Relaxed structures from a DFT study of these cases:
- an N dangling bond (backed by two Si) with added F near the interface of Si3N4 on Si(001)
- an N dangling bond (backed by two Si) near the interface of Si3N4 on Si(001)

They can include metastable forms and reference structures, such as a clean host or a free molecule. Learned potentials proposed many of the starting structures, and made any amorphous part.

A periodic cell (FH18N72Si163, charge -1), relaxed in HSE06:
254
Lattice="11.5491 0 0 0 11.5491 0 0.5542 0.4135 28.1478" pbc="T T T"
N 6.909 3.508 0.046
Si 6.569 8.898 0.013
N 11.454 4.999 0.12
N 6.58 10.589 0.145
H 0.109 5.981 0.252
N 4.066 3.905 0.446
N 4.178 0.178 0.598
Si 9.73 0.436 0.821
Si 9.971 4.524 0.988
Si 9.729 8.46 0.963
Si 2.535 3.444 1.128
Si 5.652 3.778 1.188
Si 2.833 7.707 1.338
Si 2.57 11.498 1.258
Si 5.667 11.366 1.428
Si 5.219 7.795 1.522
Si 9.99 2.349 2.234
Si 2.15 5.64 2.338
Si 9.794 6.372 2.37
Si 5.902 5.783 2.49
Si 9.644 10.184 2.494
Si 6.007 1.896 2.565
Si 2.182 9.615 2.594
Si 2.292 1.801 2.705
Si 5.728 9.625 2.933
Si 8.045 2.149 3.725
Si 0.208 6.043 3.697
Si 0.225 2.135 3.796
Si 7.886 6.04 3.761
Si 0.115 9.869 3.776
Si 3.987 5.761 3.88
Si 7.832 9.833 3.959
Si 4.168 1.92 4.056
Si 3.859 9.723 4.231
Si 0.194 4.101 5.111
Si 7.938 4.072 5.113
Si 0.181 7.911 5.144
Si 0.177 0.212 5.2
Si 7.903 0.26 5.227
Si 7.866 7.87 5.242
Si 4.059 3.92 5.299
Si 3.962 7.684 5.318
Si 4.018 0.114 5.497
Si 9.835 4.053 6.516
Si 9.817 0.173 6.603
Si 2.074 4.026 6.563
Si 6.029 4.028 6.56
Si 2.034 7.838 6.614
Si 5.94 7.83 6.599
Si 9.82 7.849 6.555
Si 2.024 0.196 6.693
Si 6.023 0.181 6.689
Si 9.815 2.147 7.917
Si 9.818 5.942 7.939
Si 5.981 2.145 7.981
Si 2.043 2.15 7.987
Si 2.058 5.927 7.962
Si 5.972 5.927 7.962
Si 5.978 9.749 7.975
Si 2.074 9.76 7.976
Si 9.811 9.761 7.952
Si 4.011 2.155 9.296
Si 7.912 2.152 9.317
Si 7.891 5.947 9.314
Si 11.714 5.932 9.341
Si 4.011 5.956 9.288
Si 7.888 9.737 9.341
Si 4.024 9.772 9.308
Si 11.688 2.151 9.35
Si 11.721 9.742 9.353
Si 4.017 0.186 10.595
Si 7.889 0.185 10.6
Si 11.716 0.175 10.625
Si 3.996 4.072 10.683
Si 7.879 4.068 10.717
Si 11.714 4.062 10.745
Si 4.014 7.846 10.703
Si 7.871 7.818 10.742
Si 11.725 7.818 10.752
Si 5.948 0.228 11.922
Si 2.103 0.208 11.958
Si 5.911 4.091 12.043
Si 9.795 11.677 11.962
Si 2.107 4.084 12.1
Si 9.794 4.08 12.093
Si 2.117 7.835 12.127
Si 5.916 7.83 12.103
Si 9.791 7.79 12.114
Si 5.878 2.133 13.312
Si 9.805 2.064 13.26
Si 2.068 9.862 13.334
Si 5.973 9.875 13.277
Si 2.143 2.107 13.356
Si 9.782 9.771 13.355
Si 2.133 5.935 13.607
Si 5.875 5.916 13.564
Si 9.792 5.924 13.6
Si 7.854 2.035 14.52
Si 11.72 2.033 14.594
Si 4.045 10.026 14.572
Si 7.851 9.753 14.687
Si 11.693 9.796 14.71
Si 4.023 2.205 14.792
Si 7.8 5.853 14.93
Si 11.751 5.936 14.991
Si 4.019 5.926 15.119
Si 7.832 11.747 15.922
Si 4.098 8.224 15.975
Si 11.628 11.739 16.024
Si 4.012 0.289 16.122
Si 7.865 3.742 16.081
Si 11.714 3.799 16.098
Si 7.749 7.88 16.152
Si 11.809 8 16.24
Si 3.999 3.815 16.581
H 9.577 9.821 17.119
Si 9.665 0.694 17.282
Si 9.796 3.165 17.293
Si 9.715 8.334 17.311
Si 2.324 8.697 17.384
Si 6.019 11.73 17.402
Si 1.99 11.799 17.388
Si 5.881 8.554 17.463
Si 6.178 3.205 17.657
Si 1.809 3.321 17.729
N 6.081 10.158 18.157
N 2.099 10.261 18.246
N 6.245 1.564 18.49
N 1.65 1.652 18.463
N 2.721 7.438 18.515
N 5.595 7.442 18.743
H 11.538 7.162 18.833
N 9.817 4.002 18.881
N 6.684 4.305 18.935
N 1.326 4.528 18.931
H 6.778 10.113 18.905
H 6.398 7.005 19.178
N 3.984 5.124 19.395
Si 4.134 6.872 19.404
N 11.118 9.897 19.386
Si 9.922 11.157 19.387
Si 1.302 7.319 19.491
Si 9.821 8.713 19.627
Si 8.24 4.041 19.691
Si 11.34 4.235 19.773
Si 1.224 10.162 19.772
Si 0.817 1.368 20.029
Si 5.384 4.401 20.146
N 10.707 0.877 20.155
N 8.772 10.074 20.153
Si 6.451 1.728 20.255
Si 2.465 4.912 20.257
H 10.093 1.639 20.416
N 1.529 8.72 20.511
N 7.925 2.565 20.602
N 0.557 2.92 20.652
N 5.244 2.83 20.82
N 1.671 6.327 20.786
N 1.616 11.538 20.796
H 4.018 10.211 20.915
N 9.293 7.736 20.99
N 8.414 4.973 21.145
N 4.032 7.286 21.133
H 6.096 8.614 21.145
N 10.945 5.016 21.303
N 5.766 5.56 21.31
N 6.017 0.596 21.53
Si 2.458 7.736 21.509
Si 8.355 9.202 21.618
H 6.67 5.465 21.735
Si 9.598 6.124 21.721
N 6.632 9.241 21.741
N 3.128 4.448 21.803
N 4.017 10.434 21.908
Si 8.459 3.48 22.005
Si 11.308 3.439 22.055
Si 4.942 1.831 22.212
Si 4.302 5.852 22.158
Si 2.688 11.516 22.225
N 3.215 1.623 22.33
Si 5.724 10.594 22.316
N 9.902 2.6 22.365
H 11.59 8.734 22.502
Si 2.576 3.166 22.826
H 11.046 11.523 22.828
N 11.308 7.934 23.053
N 2.376 8.115 23.092
N 0.898 3.061 23.22
N 8.986 9.519 23.241
F 5.961 4.365 23.396
N 9.285 6.414 23.447
N 8.253 3.762 23.72
Si 9.829 8.068 23.844
N 2.123 10.872 23.796
N 10.914 11.491 23.835
N 8.267 0.917 23.905
N 5.437 1.946 23.895
Si 9.241 2.331 23.929
N 4.245 6.046 23.903
Si 1.115 7.437 23.955
N 6.103 10.787 24.027
N 1.41 5.806 24.115
Si 9.251 11.043 24.209
Si 2.687 9.272 24.289
N 3.146 3.559 24.376
H 4.392 7.852 24.383
Si 6.624 0.841 24.493
Si 8.476 5.282 24.537
H 0.672 5.277 24.571
Si 5.638 5.308 24.655
N 4.303 8.826 24.682
Si 0.544 2.756 24.847
Si 2.904 5.256 24.755
Si 0.831 11.548 24.787
N 7.06 6.166 24.974
N 10.4 2.462 25.099
Si 4.483 2.779 25.128
N 1.417 8.47 25.317
Si 5.588 9.721 25.3
N 1.371 1.479 25.539
N 10.125 8.39 25.558
N 5.234 4.155 25.834
N 12.016 4.09 25.905
N 8.827 10.797 25.879
N 9.206 4.833 26.051
N 6.611 0.975 26.23
N 11.911 10.733 26.164
Si 10.396 3.673 26.279
N 7.01 8.779 26.28
Si 11.677 9.056 26.26
N 3.961 1.705 26.363
Si 8.822 9.178 26.357
N 2.853 5.363 26.492
Si 6.727 6.978 26.485
N 4.801 10.54 26.548
N 5.183 6.647 26.871
Si 5.071 0.593 27.027
Si 2.344 1.704 26.969
H 4.067 10.003 26.986
Si 4.503 5.16 27.069
Si 8.028 11.893 27.063
Si 1.482 4.581 27.162
H 10.383 3.2 27.665
Si 8.635 5.056 27.698
N 7.873 6.556 27.678
Si 12.017 11.071 27.844
N 9.056 1.296 27.923
N 2.094 3.175 27.943
H 8.47 7.294 28.026
N 11.616 9.253 28.029
N 2.052 11.876 28.024
H 7.794 2.954 28.135
H 2.97 8.333 28.074
N 8.861 8.975 28.066

A periodic cell (H18N72Si163), relaxed in r2SCAN:
253
Lattice="11.5491 0 0 0 11.5491 0 0.5542 0.4135 28.1478" pbc="T T T"
N 6.843 3.543 0.012
Si 6.57 8.965 0.044
N 11.383 5.048 0.078
N 6.562 10.654 0.119
H 0.079 6.015 0.254
N 4.023 3.959 0.44
N 4.156 0.258 0.571
Si 9.712 0.471 0.79
Si 9.905 4.571 0.964
Si 9.717 8.476 0.962
Si 2.465 3.488 1.127
Si 5.623 3.815 1.197
Si 2.543 11.545 1.23
Si 2.805 7.746 1.313
Si 5.644 11.432 1.408
Si 5.203 7.848 1.534
Si 9.954 2.383 2.208
Si 2.11 5.684 2.33
Si 9.754 6.398 2.367
Si 5.87 5.82 2.498
Si 9.62 10.215 2.472
Si 5.979 1.937 2.569
Si 2.154 9.658 2.564
Si 2.253 1.832 2.69
Si 5.703 9.691 2.921
Si 8.022 2.176 3.717
Si 0.168 6.066 3.692
Si 0.186 2.161 3.78
Si 7.856 6.06 3.763
Si 0.087 9.895 3.757
Si 3.949 5.783 3.877
Si 7.812 9.858 3.943
Si 4.129 1.943 4.045
Si 3.826 9.745 4.211
Si 0.164 4.119 5.105
Si 7.911 4.089 5.111
Si 0.148 7.936 5.133
Si 0.147 0.235 5.186
Si 7.874 0.28 5.216
Si 7.833 7.896 5.233
Si 4.027 3.938 5.292
Si 3.929 7.709 5.309
Si 3.984 0.134 5.484
Si 9.807 4.067 6.512
Si 9.789 7.866 6.545
Si 9.789 0.187 6.592
Si 2.043 4.038 6.558
Si 5.999 4.038 6.553
Si 5.909 7.844 6.59
Si 2 7.853 6.606
Si 1.992 0.209 6.682
Si 5.991 0.193 6.675
Si 9.786 2.156 7.912
Si 9.789 5.956 7.93
Si 9.781 9.774 7.943
Si 2.015 2.159 7.981
Si 5.952 2.152 7.973
Si 2.03 5.938 7.954
Si 5.943 5.937 7.951
Si 2.043 9.773 7.969
Si 5.946 9.76 7.964
Si 3.984 2.156 9.291
Si 7.882 2.15 9.313
Si 11.661 2.154 9.344
Si 11.686 5.935 9.332
Si 3.984 5.959 9.281
Si 7.86 5.951 9.305
Si 7.856 9.739 9.33
Si 11.69 9.748 9.345
Si 3.994 9.776 9.299
Si 3.989 0.184 10.591
Si 7.857 0.179 10.596
Si 11.686 0.177 10.62
Si 3.973 4.072 10.677
Si 7.851 4.069 10.708
Si 11.687 4.063 10.738
Si 3.988 7.848 10.694
Si 7.842 7.82 10.732
Si 11.697 7.819 10.741
Si 5.919 0.214 11.923
Si 2.073 0.2 11.952
Si 5.888 4.086 12.043
Si 9.764 11.665 11.957
Si 2.083 4.078 12.09
Si 9.765 4.071 12.085
Si 2.09 7.829 12.114
Si 5.89 7.827 12.098
Si 9.764 7.782 12.101
Si 2.114 2.099 13.344
Si 5.853 2.122 13.308
Si 9.763 2.053 13.251
Si 2.038 9.851 13.326
Si 5.94 9.862 13.286
Si 9.764 9.753 13.35
Si 2.112 5.929 13.594
Si 5.853 5.914 13.562
Si 9.77 5.917 13.588
Si 7.82 2.017 14.531
Si 11.684 2.009 14.568
Si 4.004 10.003 14.578
Si 7.834 9.736 14.679
Si 11.674 9.755 14.714
Si 3.996 2.187 14.781
Si 7.783 5.848 14.925
Si 11.733 5.914 14.976
Si 3.993 5.926 15.114
Si 7.822 11.716 15.929
Si 4.066 8.213 15.999
Si 11.602 11.714 15.999
Si 3.977 0.273 16.114
Si 7.836 3.74 16.08
Si 11.679 3.774 16.065
Si 7.75 7.871 16.156
Si 11.817 7.953 16.253
Si 3.962 3.802 16.557
H 9.623 9.777 17.14
Si 9.661 0.672 17.289
Si 9.769 3.154 17.281
Si 9.731 8.286 17.316
Si 2.298 8.651 17.438
Si 5.99 11.7 17.381
Si 1.949 11.78 17.374
Si 5.876 8.53 17.461
Si 6.131 3.231 17.645
Si 1.772 3.291 17.685
N 6.036 10.135 18.189
N 2.067 10.255 18.251
N 1.592 1.629 18.452
N 6.229 1.552 18.45
H 6.319 6.629 18.747
N 5.631 7.378 18.733
N 2.724 7.503 18.652
N 9.78 4.005 18.865
N 1.316 4.494 18.866
H 6.804 10.098 18.872
N 6.618 4.335 18.953
H 11.636 7.462 19.159
N 3.999 5.144 19.445
Si 4.142 6.874 19.418
Si 9.917 11.152 19.414
N 11.132 9.904 19.503
Si 9.858 8.689 19.614
Si 8.2 4.063 19.663
Si 11.33 4.285 19.732
Si 1.431 7.392 19.831
Si 1.241 10.186 19.795
Si 0.752 1.404 20.019
N 8.743 10.06 20.113
N 10.647 0.888 20.223
Si 6.384 1.693 20.198
Si 5.337 4.342 20.211
Si 2.419 4.905 20.228
H 10.02 1.671 20.375
N 7.808 2.595 20.608
N 0.492 2.953 20.635
N 5.109 2.728 20.719
N 1.761 8.874 20.673
H 4.062 10.493 20.786
N 1.58 11.591 20.801
N 1.664 6.203 20.887
N 9.289 7.752 20.985
H 6.167 8.69 20.985
N 8.337 5.042 21.085
N 4.156 7.298 21.166
N 10.884 5.056 21.253
N 5.887 0.527 21.477
H 6.44 5.874 21.614
Si 3.104 8.539 21.649
Si 8.372 9.208 21.588
N 5.701 5.187 21.671
Si 9.56 6.137 21.667
N 6.633 9.206 21.733
N 3.11 4.349 21.776
N 3.925 10.249 21.779
Si 11.226 3.498 22.019
Si 8.284 3.578 21.984
Si 4.867 1.821 22.16
Si 4.168 5.786 22.174
Si 2.571 11.519 22.245
Si 5.747 10.556 22.3
N 3.166 1.571 22.368
N 9.771 2.768 22.369
H 11.59 8.787 22.383
Si 2.494 3.136 22.812
H 11.016 11.614 22.796
N 11.344 8.032 23.013
N 2.519 8.224 23.146
N 0.809 3.052 23.191
N 8.974 9.545 23.219
N 9.305 6.427 23.408
N 7.985 3.815 23.698
N 8.213 0.95 23.843
N 5.434 2.045 23.809
Si 1.181 7.485 23.811
Si 9.854 8.093 23.805
N 2.107 10.879 23.83
N 10.888 11.544 23.805
Si 9.102 2.425 23.895
N 4.175 5.996 23.899
N 1.38 5.842 24.033
N 6.045 10.83 23.997
Si 9.227 11.088 24.164
Si 6.585 0.904 24.441
N 3.063 3.547 24.36
H 0.567 5.367 24.406
H 4.399 7.926 24.369
Si 2.667 9.297 24.446
Si 8.383 5.342 24.461
Si 2.805 5.228 24.729
Si 11.982 2.78 24.82
N 4.313 8.857 24.767
Si 0.783 11.576 24.781
N 7.03 6.319 24.857
Si 5.472 5.67 24.975
N 10.275 2.534 25.061
Si 4.451 2.823 25.053
N 1.4 8.427 25.314
Si 5.588 9.79 25.324
N 1.275 1.517 25.535
N 10.105 8.407 25.537
N 5.226 4.169 25.76
N 8.808 10.847 25.842
N 11.941 4.131 25.866
N 9.099 4.903 25.998
N 11.899 10.717 26.14
N 6.58 1.03 26.181
Si 10.305 3.755 26.23
N 3.918 1.763 26.307
N 6.986 8.856 26.273
Si 11.663 9.034 26.251
Si 8.826 9.233 26.34
Si 6.759 7.087 26.42
N 2.8 5.362 26.471
N 5.18 6.545 26.54
N 4.763 10.623 26.531
Si 2.296 1.745 26.934
Si 8.007 0.403 27.024
Si 5.036 0.679 27.001
Si 4.431 5.09 27.045
H 4.077 10.07 27.028
Si 1.401 4.604 27.138
H 10.277 3.284 27.613
Si 8.567 5.096 27.666
N 7.775 6.596 27.67
Si 12 11.084 27.82
N 9.043 1.345 27.882
N 2.038 3.208 27.923
H 2.982 8.344 28.029
N 8.847 9.008 28.049
N 11.605 9.253 28.019
N 2.038 11.903 27.983
H 7.742 2.991 28.111
H 8.371 7.323 28.055
